Relaxed structures from a DFT study of interstitial C near the interface of SiO2 on the polar faces of 4H-SiC

They can include metastable forms and reference structures, such as a clean host or a free molecule. Learned potentials proposed many of the starting structures, and made any amorphous part.

A periodic cell (C92H8O63Si120, charge +1, net moment 1 μB), relaxed in r2SCAN:
283
Lattice="11.0972 0 0 -0.4268 11.089 0 -0.8096 0.6209 25.9901" pbc="T T T"
C 4.026 4.614 0.523
C 4.922 1.612 0.634
C 7.971 1.026 0.718
C 1.887 2.352 0.743
C 0.957 5.284 0.726
C 6.127 6.854 0.693
C 3.145 7.608 0.662
C 8.268 9.017 0.69
C 10.86 0.085 0.75
C 10.018 3.03 0.774
C 7.017 3.876 0.75
C 9.167 6.046 0.797
C 0.178 8.268 0.816
C 5.297 9.801 0.785
C 2.326 10.512 0.795
Si 3.617 2.876 1.231
Si 2.737 5.845 1.186
Si 6.588 2.157 1.324
Si 5.715 5.118 1.277
Si 7.83 7.314 1.334
Si 4.854 8.072 1.343
Si 7.029 10.309 1.267
Si 1.466 0.629 1.363
Si 0.603 3.555 1.375
Si 8.727 4.295 1.372
Si -0.242 6.572 1.439
Si 1.885 8.791 1.397
Si 9.974 9.485 1.372
Si 4.028 11.026 1.37
Si 9.639 1.344 1.484
C 2.738 5.827 3.138
C 6.59 2.134 3.218
C 3.612 2.878 3.161
C 8.727 4.338 3.248
C 5.719 5.096 3.184
C 7.866 7.305 3.222
C 4.868 8.06 3.225
C 7.029 10.298 3.188
C 4.032 11.02 3.248
C 1.465 0.651 3.254
C 9.6 1.371 3.322
C 0.616 3.592 3.255
C -0.233 6.554 3.289
C 1.891 8.785 3.268
C 9.992 9.506 3.257
Si 5.302 3.372 3.833
Si 2.334 4.109 3.823
Si 7.428 5.58 3.844
Si 4.439 6.327 3.825
Si 6.582 8.559 3.836
Si 6.165 0.417 3.86
Si 3.177 1.163 3.858
Si 0.207 1.879 3.915
Si 8.292 2.617 3.879
Si 10.435 4.826 3.885
Si 1.485 7.054 3.868
Si 9.569 7.792 3.887
Si 3.598 9.295 3.878
Si 0.607 10.016 3.889
Si 8.719 10.739 3.896
C 5.308 3.369 5.737
C 2.337 4.112 5.735
C 7.436 5.585 5.739
C 4.447 6.331 5.729
C 6.584 8.555 5.735
C 6.165 0.407 5.753
C 3.178 1.161 5.761
C 0.196 1.886 5.792
C 8.291 2.62 5.763
C 10.436 4.837 5.766
C 1.484 7.059 5.758
C 9.577 7.796 5.77
C 3.602 9.293 5.769
C 0.613 10.021 5.781
C 8.718 10.745 5.778
Si 1.476 0.659 6.409
Si 9.575 1.386 6.387
Si 6.582 2.127 6.378
Si 3.608 2.88 6.388
Si 0.634 3.617 6.383
Si 8.722 4.349 6.371
Si 5.725 5.098 6.36
Si 2.757 5.83 6.388
Si -0.224 6.566 6.377
Si 7.859 7.316 6.365
Si 4.88 8.055 6.376
Si 1.9 8.787 6.397
Si 10.004 9.521 6.404
Si 7.011 10.268 6.398
Si 4.032 11.016 6.396
C 8.725 4.354 8.249
C 5.721 5.107 8.244
C 7.855 7.328 8.241
C 1.473 0.667 8.297
C 9.571 1.388 8.26
C 6.576 2.123 8.261
C 3.608 2.882 8.287
C 0.638 3.625 8.262
C 2.753 5.838 8.285
C -0.22 6.577 8.252
C 4.881 8.06 8.27
C 1.9 8.793 8.286
C 10.004 9.531 8.288
C 7.008 10.276 8.289
C 4.029 11.018 8.291
Si 6.988 3.853 8.843
Si 9.157 6.11 8.836
Si 7.87 0.913 8.922
Si 4.878 1.648 8.947
Si 1.905 2.397 8.933
Si 10.034 3.103 8.859
Si 4.03 4.604 8.925
Si 1.048 5.342 8.92
Si 6.16 6.827 8.896
Si 3.184 7.562 8.926
Si 0.193 8.296 8.913
Si 8.291 9.041 8.913
Si 5.304 9.78 8.929
Si 2.327 10.519 8.925
Si -0.668 11.262 8.917
C 10.046 3.097 10.72
C 6.979 3.851 10.693
C 9.156 6.122 10.684
C 7.873 0.924 10.831
C 1.901 2.412 10.837
C 4.032 4.612 10.83
C 1.045 5.345 10.828
C 6.16 6.832 10.791
C 3.186 7.57 10.83
C 0.187 8.297 10.802
C 8.289 9.047 10.807
C 5.303 9.787 10.831
C 2.32 10.526 10.811
C -0.674 11.277 10.807
C 4.874 1.653 10.873
Si 8.723 4.36 11.117
Si 1.464 0.679 11.425
Si 5.764 5.097 11.402
Si -0.266 6.565 11.416
Si 7.873 7.303 11.405
Si 1.889 8.804 11.438
Si 10.006 9.547 11.415
Si 9.579 1.43 11.469
Si 6.599 2.168 11.461
Si 3.593 2.906 11.513
Si 0.597 3.627 11.473
Si 2.756 5.848 11.469
Si 4.894 8.066 11.477
Si 7.012 10.284 11.455
Si 4.014 11.002 11.491
C 8.736 4.342 12.839
C 1.471 0.683 13.278
C 5.811 5.085 13.278
C -0.291 6.54 13.317
C 7.895 7.275 13.3
C 1.873 8.803 13.312
C 10.011 9.565 13.282
C 7.014 10.287 13.341
C 9.579 1.459 13.441
C 6.615 2.184 13.388
C 0.561 3.633 13.423
C 2.778 5.866 13.37
C 4.914 8.063 13.414
C 4.013 10.986 13.407
C 3.577 2.927 13.47
Si 7.63 5.444 13.817
Si 8.348 2.886 13.901
Si 10.188 4.8 13.874
Si 4.548 6.308 13.932
Si 1.415 7.08 13.919
Si 9.588 7.823 13.872
Si 0.612 10.054 13.91
Si 8.722 10.787 13.947
Si 6.159 0.439 13.976
Si 3.158 1.155 13.977
Si 0.221 1.882 14.01
Si 5.341 3.418 13.972
Si 6.655 8.534 13.983
Si 2.241 4.206 14.063
Si 3.553 9.226 14.052
C 8.71 4.414 15.166
H 1.258 7.153 15.367
O 9.528 7.963 15.5
O 6.027 0.474 15.586
O 2.957 1.041 15.607
O 5.501 3.63 15.601
O 4.791 6.18 15.557
O 6.981 8.577 15.613
O 0.668 10.23 15.554
O 8.725 10.538 15.577
O 0.429 1.677 15.667
O 1.988 4.505 15.675
O 3.341 8.963 15.669
Si 1.531 0.565 16.243
Si 8.477 9.029 16.153
H 8.687 4.457 16.251
Si 5.186 4.927 16.52
Si 6.222 0.781 17.148
H 10.394 1.783 17.094
Si 2.403 5.163 17.112
O 2.47 6.778 17.106
Si 3.084 8.282 17.139
O 7.429 1.844 17.293
O 3.882 4.585 17.41
O 6.295 5.31 17.622
O 8.754 8.993 17.716
O 1.655 0.452 17.843
O 4.878 1.429 17.797
O 4.529 8.257 17.849
O 6.143 10.432 17.823
O 9.993 1.551 17.943
O 2.069 9.133 18.067
O 1.493 4.63 18.337
Si 8.589 2.193 18.367
O 8.724 3.812 18.504
Si 5.607 9.144 18.649
O 8.948 6.517 18.688
Si 8.388 8.018 18.949
Si 1.483 10.357 18.951
O 6.775 8.105 19.062
Si 4.546 2.26 19.156
Si 5.896 5.066 19.215
O 2.986 2.66 19.271
O 5.516 3.509 19.364
Si 8.699 5.114 19.472
H 4.818 5.938 19.647
Si 1.865 3.745 19.66
O 0.07 10.05 19.656
O 8.131 1.489 19.753
O 4.949 9.731 19.99
O 7.222 5.272 20.119
O 0.51 3.028 20.189
O 2.524 10.693 20.171
O 9.049 8.614 20.281
O 4.924 1.28 20.374
O 9.789 4.904 20.638
Si 4.06 10.86 20.702
Si 10.083 9.731 20.808
O 2.401 4.691 20.895
Si 8.656 1.199 21.248
Si -0.541 3.629 21.282
O 3.705 7.521 21.342
O 9.249 11.031 21.282
O 9.492 2.51 21.717
O 0.971 6.726 21.736
C 4.76 7.493 21.738
O -0.256 9.082 22.082
O 7.354 0.943 22.188
Si 1.589 5.29 22.172
O 4.475 10.757 22.276
O 0.369 4.238 22.498
Si 0.164 7.689 22.751
Si 5.637 11.599 23.074
O 9.945 6.84 23.225
O 2.424 5.58 23.528
O 5.348 1.747 23.818
O 1.145 8.013 24.006
O 8.869 4.437 24.095
O 3.79 3.63 24.228
O 2.88 1.124 24.309
O 9.839 1.999 24.312
O 4.898 6.047 24.313
O 6.617 8.263 24.297
O 3.889 8.423 24.331
O 8.711 10.36 24.325
O 6.155 10.698 24.306
O 0.065 11.136 24.363
Si 9.587 5.877 24.46
Si 3.543 5.16 24.619
Si 4.08 2.137 24.728
Si 5.221 7.573 24.812
Si 2.349 8.744 24.819
Si 7.296 9.684 24.82
Si 1.587 10.984 24.93
Si 9.689 11.578 24.871
Si 8.852 3.087 25.028
O 7.508 2.095 25.32
O -0.096 5.701 25.288
O 8.525 6.741 25.349
H 1 2.975 25.635
H 6.246 4.488 25.644
H -0.631 8.842 25.71
H 4.47 10.431 25.682

A periodic cell (C92H8O63Si120), relaxed in r2SCAN:
283
Lattice="11.0972 0 0 -0.4268 11.089 0 -0.8096 0.6209 25.9901" pbc="T T T"
C 4.033 4.614 0.529
C 4.928 1.612 0.638
C 7.974 1.026 0.727
C 1.893 2.351 0.749
C 0.967 5.287 0.738
C 6.129 6.855 0.707
C 3.151 7.608 0.667
C 8.271 9.018 0.696
C 10.865 0.086 0.756
C 10.025 3.033 0.779
C 7.024 3.878 0.757
C 9.171 6.051 0.805
C 0.182 8.268 0.821
C 5.302 9.802 0.791
C 2.33 10.513 0.8
Si 3.623 2.875 1.237
Si 2.742 5.841 1.193
Si 6.597 2.158 1.329
Si 5.723 5.116 1.285
Si 7.839 7.309 1.339
Si 7.036 10.309 1.274
Si 1.472 0.63 1.369
Si 0.613 3.557 1.379
Si 8.735 4.298 1.375
Si -0.236 6.566 1.441
Si 4.859 8.073 1.353
Si 1.888 8.789 1.402
Si 9.98 9.483 1.377
Si 4.034 11.025 1.377
Si 9.645 1.345 1.488
C 2.744 5.828 3.143
C 6.594 2.136 3.223
C 3.617 2.879 3.165
C 5.723 5.097 3.19
C 7.869 7.306 3.227
C 4.872 8.062 3.232
C 7.032 10.299 3.194
C 1.469 0.651 3.258
C 9.604 1.372 3.325
C 0.62 3.592 3.259
C 8.732 4.339 3.252
C -0.229 6.555 3.294
C 1.895 8.785 3.272
C 9.995 9.507 3.261
C 4.036 11.021 3.253
Si 5.308 3.371 3.837
Si 2.339 4.109 3.826
Si 7.434 5.58 3.847
Si 4.444 6.327 3.83
Si 6.588 8.558 3.839
Si 6.171 0.417 3.863
Si 3.182 1.163 3.861
Si 0.212 1.879 3.918
Si 8.298 2.617 3.882
Si 10.441 4.826 3.888
Si 1.488 7.052 3.87
Si 9.575 7.79 3.889
Si 3.602 9.294 3.882
Si 0.612 10.015 3.891
Si 8.725 10.738 3.898
C 5.311 3.37 5.741
C 2.341 4.113 5.738
C 7.439 5.585 5.742
C 4.451 6.332 5.734
C 6.588 8.556 5.739
C 6.168 0.408 5.756
C 3.181 1.162 5.764
C 0.199 1.887 5.794
C 8.294 2.621 5.766
C 10.439 4.837 5.769
C 1.487 7.06 5.761
C 9.58 7.797 5.772
C 3.604 9.294 5.772
C 0.616 10.021 5.784
C 8.721 10.746 5.78
Si 1.478 0.66 6.409
Si 9.576 1.387 6.387
Si 6.584 2.129 6.378
Si 3.611 2.882 6.389
Si 0.636 3.618 6.384
Si 8.724 4.351 6.372
Si 5.728 5.101 6.362
Si 2.759 5.832 6.389
Si -0.222 6.567 6.377
Si 7.861 7.317 6.366
Si 4.882 8.057 6.377
Si 1.902 8.789 6.398
Si 10.005 9.523 6.405
Si 7.013 10.269 6.398
Si 4.035 11.018 6.396
C 5.724 5.107 8.247
C 7.859 7.328 8.243
C 1.476 0.667 8.298
C 9.574 1.388 8.261
C 6.579 2.123 8.262
C 3.611 2.882 8.289
C 0.641 3.624 8.263
C 8.728 4.354 8.251
C 2.756 5.837 8.287
C -0.218 6.577 8.254
C 4.884 8.06 8.272
C 1.903 8.793 8.288
C 10.007 9.531 8.289
C 7.011 10.276 8.291
C 4.032 11.018 8.293
Si 6.99 3.855 8.842
Si 9.158 6.111 8.835
Si 7.871 0.915 8.919
Si 4.88 1.649 8.944
Si 1.907 2.398 8.93
Si 10.036 3.104 8.856
Si 4.031 4.605 8.923
Si 1.048 5.343 8.917
Si 6.161 6.828 8.895
Si 3.185 7.563 8.924
Si 0.193 8.297 8.911
Si 8.293 9.042 8.911
Si 5.306 9.781 8.927
Si 2.328 10.52 8.923
Si -0.668 11.263 8.915
C 10.047 3.097 10.718
C 6.982 3.85 10.693
C 9.158 6.121 10.685
C 7.875 0.923 10.83
C 1.903 2.41 10.836
C 4.034 4.611 10.83
C 1.046 5.344 10.828
C 6.162 6.831 10.792
C 3.188 7.569 10.83
C 0.189 8.296 10.802
C 8.292 9.046 10.807
C 5.306 9.786 10.832
C 2.323 10.525 10.812
C -0.672 11.275 10.807
C 4.877 1.652 10.872
Si 8.728 4.356 11.113
Si 1.468 0.677 11.419
Si 5.768 5.094 11.397
Si -0.262 6.563 11.411
Si 7.877 7.301 11.401
Si 1.892 8.801 11.432
Si 10.01 9.544 11.409
Si 7.016 10.281 11.449
Si 9.583 1.428 11.46
Si 6.603 2.166 11.456
Si 3.596 2.903 11.505
Si 0.6 3.624 11.466
Si 2.76 5.846 11.462
Si 4.898 8.063 11.471
Si 4.018 11 11.486
C 8.735 4.344 12.838
C 1.472 0.682 13.277
C 5.81 5.085 13.277
C -0.29 6.539 13.316
C 7.896 7.276 13.3
C 1.874 8.802 13.309
C 10.012 9.564 13.28
C 7.015 10.286 13.339
C 9.58 1.459 13.439
C 6.616 2.182 13.386
C 0.561 3.632 13.421
C 2.778 5.864 13.367
C 4.915 8.062 13.413
C 4.015 10.986 13.407
C 3.577 2.925 13.468
Si 7.631 5.443 13.812
Si 8.351 2.884 13.894
Si 10.19 4.798 13.867
Si 4.548 6.306 13.925
Si 1.417 7.078 13.912
Si 9.59 7.822 13.867
Si 0.614 10.052 13.903
Si 8.724 10.786 13.94
Si 6.163 0.437 13.97
Si 3.16 1.153 13.971
Si 0.221 1.881 14.002
Si 5.342 3.415 13.963
Si 6.657 8.533 13.977
Si 3.554 9.225 14.043
Si 2.243 4.203 14.054
C 8.713 4.411 15.163
H 1.262 7.152 15.36
O 9.529 7.961 15.498
O 6.039 0.465 15.586
O 2.957 1.04 15.604
O 5.499 3.622 15.596
O 4.786 6.177 15.554
O 6.981 8.579 15.612
O 0.669 10.226 15.552
O 8.727 10.538 15.574
O 0.427 1.674 15.665
O 1.992 4.501 15.671
O 3.338 8.964 15.666
Si 8.478 9.029 16.144
Si 1.531 0.562 16.235
H 8.691 4.453 16.248
Si 5.185 4.921 16.508
Si 6.216 0.782 17.144
H 10.388 1.779 17.076
Si 2.405 5.16 17.104
O 2.466 6.776 17.107
Si 3.084 8.279 17.13
O 7.424 1.842 17.303
O 3.884 4.582 17.409
O 6.296 5.298 17.613
O 8.751 8.996 17.712
O 1.654 0.447 17.837
O 4.868 1.444 17.774
O 4.534 8.243 17.831
O 6.119 10.442 17.847
O 9.995 1.562 17.934
O 2.081 9.133 18.072
O 1.498 4.628 18.333
Si 8.591 2.196 18.367
O 8.719 3.816 18.509
Si 5.592 9.135 18.648
O 8.942 6.522 18.693
Si 8.383 8.025 18.945
Si 1.481 10.356 18.948
Si 4.543 2.254 19.146
O 6.771 8.11 19.059
Si 5.885 5.059 19.201
O 2.985 2.655 19.278
O 5.512 3.502 19.368
Si 8.689 5.118 19.475
H 4.797 5.928 19.617
O 0.066 10.043 19.648
Si 1.869 3.75 19.659
O 8.146 1.492 19.757
O 4.904 9.687 19.991
O 7.206 5.277 20.112
O 0.509 3.042 20.187
O 2.509 10.703 20.178
O 4.937 1.254 20.343
O 9.04 8.623 20.279
O 9.777 4.91 20.643
Si 4.052 10.847 20.701
Si 10.085 9.731 20.808
O 2.413 4.695 20.89
Si 8.666 1.204 21.254
Si -0.538 3.643 21.286
O 9.259 11.036 21.285
C 4.343 7.411 21.569
O 9.503 2.516 21.721
O 1 6.743 21.733
O 5.45 7.371 21.773
O -0.254 9.077 22.078
O 7.358 0.948 22.185
Si 1.61 5.304 22.17
O 4.483 10.761 22.269
O 0.382 4.257 22.49
Si 0.178 7.689 22.756
Si 5.642 11.602 23.076
O 9.965 6.832 23.224
O 2.442 5.581 23.528
O 5.348 1.748 23.815
O 1.153 8.019 24.009
O 8.885 4.437 24.096
O 3.799 3.631 24.232
O 2.884 1.126 24.313
O 9.847 2 24.315
O 4.907 6.049 24.326
O 6.613 8.268 24.306
O 3.895 8.419 24.331
O 8.714 10.363 24.329
O 6.161 10.699 24.302
O 0.07 11.135 24.367
Si 9.601 5.878 24.473
Si 3.552 5.161 24.632
Si 4.084 2.138 24.738
Si 5.223 7.574 24.836
Si 2.357 8.745 24.829
Si 7.3 9.686 24.832
Si 1.592 10.986 24.941
Si 9.694 11.58 24.881
Si 8.86 3.089 25.036
O 7.515 2.099 25.321
O -0.08 5.691 25.289
O 8.531 6.742 25.346
H 1.006 2.975 25.641
H 6.251 4.491 25.651
H -0.628 8.844 25.715
H 4.474 10.432 25.688

A periodic cell (C92H8O63Si120, charge -3, net moment 1 μB), relaxed in r2SCAN:
283
Lattice="11.0972 0 0 -0.4268 11.089 0 -0.8096 0.6209 25.9901" pbc="T T T"
C 4.118 4.667 0.534
C 4.975 1.675 0.63
C 3.175 7.626 0.617
C 0.991 5.309 0.704
C 6.247 6.883 0.673
C 8.331 9.073 0.716
C 2.378 10.566 0.734
C 10.915 0.141 0.768
C 7.999 1.039 0.761
C 1.943 2.408 0.753
C 10.043 3.062 0.795
C 7.086 3.895 0.803
C 0.213 8.315 0.828
C 5.345 9.834 0.759
C 9.215 6.066 0.874
Si 2.809 5.851 1.145
Si 3.691 2.962 1.212
Si 4.907 8.08 1.239
Si 6.628 2.195 1.341
Si 5.773 5.147 1.256
Si 1.948 8.826 1.333
Si 7.065 10.332 1.274
Si 4.083 11.072 1.325
Si 1.531 0.683 1.355
Si 0.645 3.591 1.366
Si 8.766 4.323 1.426
Si -0.184 6.6 1.429
Si 7.896 7.351 1.363
Si 10.03 9.531 1.384
Si 9.675 1.377 1.5
C 2.767 5.854 3.133
C 6.624 2.162 3.241
C 3.651 2.91 3.172
C 5.767 5.131 3.195
C 7.911 7.34 3.249
C 4.906 8.079 3.177
C 1.93 8.823 3.237
C 7.058 10.322 3.199
C 4.068 11.051 3.225
C 1.509 0.683 3.252
C 9.634 1.399 3.339
C 0.649 3.621 3.258
C 8.765 4.36 3.295
C -0.193 6.584 3.293
C 10.032 9.543 3.27
Si 3.221 1.196 3.844
Si 5.338 3.409 3.831
Si 2.373 4.138 3.814
Si 4.476 6.353 3.798
Si 1.526 7.085 3.845
Si 6.608 8.578 3.823
Si 3.64 9.315 3.835
Si 6.195 0.443 3.853
Si 0.245 1.908 3.911
Si 8.323 2.64 3.896
Si 10.476 4.855 3.891
Si 7.461 5.61 3.854
Si 9.613 7.821 3.887
Si 0.653 10.044 3.874
Si 8.751 10.763 3.898
C 5.335 3.394 5.746
C 2.361 4.135 5.738
C 4.472 6.355 5.723
C 6.606 8.576 5.735
C 3.63 9.314 5.748
C 6.187 0.43 5.754
C 3.206 1.181 5.759
C 0.222 1.909 5.795
C 8.316 2.64 5.78
C 10.465 4.861 5.776
C 7.463 5.609 5.753
C 1.51 7.087 5.75
C 9.606 7.82 5.776
C 0.641 10.045 5.776
C 8.741 10.767 5.784
Si 1.502 0.681 6.399
Si 9.598 1.407 6.389
Si 6.602 2.15 6.379
Si 3.633 2.904 6.38
Si 0.659 3.64 6.383
Si 8.745 4.373 6.371
Si 5.747 5.125 6.358
Si 2.78 5.857 6.375
Si -0.197 6.59 6.374
Si 7.881 7.34 6.363
Si 4.9 8.076 6.364
Si 1.928 8.811 6.379
Si 10.029 9.545 6.396
Si 7.029 10.289 6.391
Si 4.055 11.034 6.382
C 5.737 5.124 8.25
C 7.872 7.345 8.245
C 1.49 0.683 8.292
C 9.588 1.406 8.266
C 6.591 2.14 8.267
C 3.624 2.898 8.286
C 0.651 3.64 8.267
C 8.739 4.37 8.251
C 2.768 5.855 8.28
C -0.205 6.594 8.254
C 4.896 8.076 8.267
C 1.918 8.81 8.276
C 10.02 9.549 8.283
C 7.022 10.293 8.287
C 4.045 11.031 8.284
Si 9.168 6.121 8.84
Si 7.882 0.931 8.922
Si 4.89 1.663 8.941
Si 1.92 2.414 8.927
Si 10.042 3.125 8.865
Si 7.004 3.872 8.851
Si 4.041 4.622 8.919
Si 1.061 5.359 8.916
Si 6.172 6.843 8.895
Si 3.196 7.578 8.915
Si 0.207 8.315 8.902
Si 8.304 9.061 8.905
Si 5.316 9.796 8.921
Si 2.34 10.536 8.914
Si -0.654 11.278 8.91
C 10.043 3.115 10.729
C 6.989 3.863 10.706
C 9.158 6.124 10.691
C 7.877 0.938 10.835
C 1.909 2.421 10.829
C 4.033 4.623 10.824
C 1.048 5.356 10.826
C 6.166 6.841 10.795
C 3.191 7.579 10.825
C 0.195 8.308 10.791
C 8.293 9.063 10.796
C 5.308 9.796 10.829
C 2.326 10.535 10.804
C -0.666 11.284 10.796
C 4.879 1.658 10.867
Si 8.727 4.369 11.158
Si 1.469 0.688 11.41
Si 5.77 5.097 11.41
Si -0.269 6.575 11.413
Si 7.888 7.311 11.404
Si 1.893 8.811 11.421
Si 10.011 9.554 11.399
Si 7.019 10.295 11.444
Si 9.591 1.442 11.465
Si 6.6 2.184 11.472
Si 3.603 2.913 11.503
Si 0.597 3.63 11.468
Si 2.758 5.852 11.456
Si 4.899 8.069 11.467
Si 4.016 11.009 11.478
C 8.719 4.355 12.889
C 1.47 0.683 13.27
C 5.796 5.088 13.284
C -0.298 6.549 13.308
C 7.895 7.291 13.289
C 1.867 8.804 13.299
C 10.007 9.576 13.271
C 7.008 10.293 13.337
C 9.581 1.462 13.426
C 6.604 2.185 13.403
C 0.555 3.632 13.408
C 2.766 5.867 13.365
C 4.906 8.062 13.415
C 4.004 10.986 13.4
C 3.567 2.927 13.469
Si 9.584 7.831 13.842
Si 10.193 4.806 13.909
Si 7.611 5.466 13.882
Si 4.536 6.303 13.931
Si 1.402 7.08 13.901
Si 0.605 10.056 13.887
Si 8.72 10.796 13.932
Si 6.149 0.438 13.971
Si 3.149 1.154 13.966
Si 0.215 1.884 13.981
Si 8.348 2.878 13.951
Si 5.331 3.422 13.959
Si 2.228 4.2 14.045
Si 6.652 8.533 13.964
Si 3.543 9.222 14.037
C 8.731 4.413 15.213
H 1.247 7.159 15.348
O 9.522 7.971 15.482
O 0.652 10.219 15.539
O 5.971 0.409 15.586
O 2.936 1.027 15.602
O 5.46 3.628 15.605
O 4.715 6.168 15.57
O 6.96 8.585 15.603
O 8.717 10.537 15.569
O 0.411 1.67 15.653
O 1.973 4.477 15.667
O 3.304 8.942 15.661
Si 8.461 9.024 16.125
Si 1.504 0.556 16.226
H 8.723 4.453 16.3
Si 5.13 4.917 16.524
H 10.314 1.782 17.026
Si 6.111 0.752 17.142
Si 2.348 5.128 17.111
O 2.389 6.747 17.11
Si 3.022 8.245 17.115
O 7.34 1.785 17.281
O 3.828 4.565 17.425
O 4.78 1.475 17.739
O 6.199 5.296 17.67
O 8.693 8.969 17.697
O 4.464 8.185 17.828
O 1.178 11.51 17.831
O 9.922 1.542 17.878
O 5.967 10.422 17.885
O 2.022 9.109 18.051
Si 8.508 2.133 18.339
O 1.436 4.588 18.331
O 8.588 3.751 18.502
O 8.833 6.464 18.634
Si 5.493 9.085 18.674
Si 8.307 7.976 18.909
Si 1.418 10.322 18.942
O 6.702 8.082 19.039
Si 4.454 2.223 19.149
O 2.896 2.618 19.299
Si 5.777 5.045 19.258
O 5.401 3.485 19.414
Si 8.583 5.071 19.444
O -0.001 9.992 19.627
O 8.076 1.37 19.699
Si 1.765 3.71 19.679
H 4.72 5.934 19.728
O 4.796 9.567 20.033
O 0.39 2.975 20.132
O 7.127 5.249 20.127
O 8.98 8.548 20.239
O 2.437 10.659 20.174
O 4.882 1.161 20.275
O 9.696 4.863 20.575
Si 3.982 10.776 20.718
Si 10.021 9.65 20.792
O 2.253 4.632 20.927
Si 8.571 1.11 21.215
Si -0.664 3.574 21.234
O 9.187 10.957 21.25
O 9.366 2.45 21.648
O 0.937 6.636 21.942
O -0.34 8.963 22.04
O 7.27 0.862 22.137
Si 1.49 5.141 22.306
O 4.416 10.741 22.268
O 0.187 4.141 22.467
Si -0.002 7.598 22.837
Si 5.585 11.53 23.098
O 9.752 6.733 23.178
O 2.22 5.004 23.695
O 5.314 1.667 23.841
C 3.387 7.252 23.892
O 4.523 8.242 23.993
O 8.773 4.41 24.086
O 0.65 8.025 24.248
O 2.782 1.513 24.331
O 9.839 2.077 24.319
O 4.21 3.876 24.253
O 7.052 8.259 24.3
O 2.375 9.939 24.316
O 8.786 10.473 24.332
O 6.199 10.633 24.28
O 0.1 11.299 24.322
Si 3.709 5.5 24.429
O 5.486 5.89 24.395
Si 9.517 5.82 24.484
Si 4.136 2.368 24.71
Si 2.22 8.323 24.675
Si 5.686 7.442 24.765
Si 7.42 9.738 24.842
Si 10.168 0.594 24.892
Si 1.627 11.252 24.862
Si 8.82 3.11 25.06
O 7.511 2.09 25.348
O -0.15 5.631 25.274
O 8.486 6.629 25.423
H 1.066 3.055 25.646
H 6.292 4.537 25.696
H -0.61 8.886 25.725
H 4.51 10.459 25.656
